Relaxed structures: Si0.75Ge0.25/Si0.5Ge0.5 on Si0.25Ge0.75(001)

Each layer is strained to the substrate's lattice, and an alloy is one quasirandom cell.

A superlattice of the two layers (Ge33Si63), relaxed in r2SCAN:
96
Lattice="7.9139 0 0 0 7.9139 0 0 0 32.6358" pbc="T T T"
Si 3.924 3.96 0.622
Si 3.952 7.912 0.634
Si 0.003 0.004 0.692
Si 0.029 3.954 0.671
Si 1.995 0.002 1.998
Si 5.916 0.013 1.983
Ge 5.922 3.942 1.977
Si 1.989 3.955 2.004
Si 2.013 1.975 3.325
Si 5.898 1.957 3.333
Si 1.988 5.939 3.342
Ge 5.924 5.958 3.379
Si 3.955 1.995 4.691
Ge 7.913 1.968 4.657
Si 0.034 5.944 4.692
Si 3.921 5.919 4.724
Si 3.932 3.949 6.046
Ge 3.953 0.008 6.077
Ge 0.026 3.974 6.06
Ge 0.003 7.894 6.093
Si 1.982 0.026 7.447
Si 2.007 3.931 7.424
Ge 5.906 3.961 7.444
Si 5.931 7.911 7.466
Si 1.983 1.977 8.776
Si 5.932 1.957 8.804
Ge 1.988 5.937 8.784
Si 5.929 5.958 8.812
Si 0.012 1.975 10.115
Si 3.947 1.969 10.124
Si 7.897 5.94 10.143
Si 3.977 5.945 10.153
Si 0.024 3.95 11.441
Si 3.934 3.953 11.441
Si 0.006 0.009 11.471
Si 3.953 0.005 11.48
Si 5.936 0.029 12.797
Ge 5.935 3.926 12.783
Si 1.98 3.961 12.793
Si 1.979 7.91 12.816
Si 2.001 1.986 14.122
Si 5.915 1.959 14.161
Si 1.976 5.927 14.152
Ge 5.94 5.956 14.166
Ge 0.014 1.999 15.497
Si 3.945 1.997 15.481
Si 0.026 5.915 15.516
Si 3.933 5.916 15.5
Si 3.952 3.954 16.832
Ge 3.945 0.003 16.855
Si 0.006 3.979 16.873
Ge 0.013 7.889 16.899
Si 5.923 0.018 18.235
Si 5.924 3.939 18.174
Si 1.991 3.98 18.185
Si 1.993 7.892 18.259
Si 5.91 1.995 19.545
Ge 2.004 1.998 19.572
Si 2.011 5.917 19.562
Ge 5.905 5.919 19.565
Si 3.991 2.01 20.932
Ge 7.877 2.011 20.944
Ge 0.032 5.903 20.943
Si 3.929 5.904 20.94
Ge 3.959 0.002 22.281
Ge 7.913 0 22.344
Si 3.959 3.955 22.281
Si 7.912 3.957 22.339
Ge 1.997 0.032 23.745
Ge 1.995 3.924 23.682
Ge 5.919 3.988 23.683
Ge 5.917 7.883 23.746
Si 2.01 1.998 25.118
Ge 5.905 1.998 25.117
Ge 2.009 5.916 25.116
Si 5.903 5.915 25.116
Ge 0.031 2.013 26.49
Si 3.929 2.012 26.489
Si 3.987 5.901 26.487
Ge 7.88 5.901 26.489
Ge 3.96 -0.001 27.832
Si 3.957 3.958 27.847
Ge 7.91 0 27.891
Si 7.912 3.957 27.9
Si 5.918 0.031 29.238
Si 5.921 3.926 29.201
Si 1.992 3.989 29.197
Si 1.995 7.882 29.221
Ge 2.009 1.979 30.545
Si 5.903 1.986 30.575
Si 2.007 5.935 30.562
Ge 5.905 5.928 30.562
Si 3.968 1.98 31.942
Ge 7.898 1.977 31.94
Ge 0.029 5.938 31.948
Si 3.928 5.935 31.939
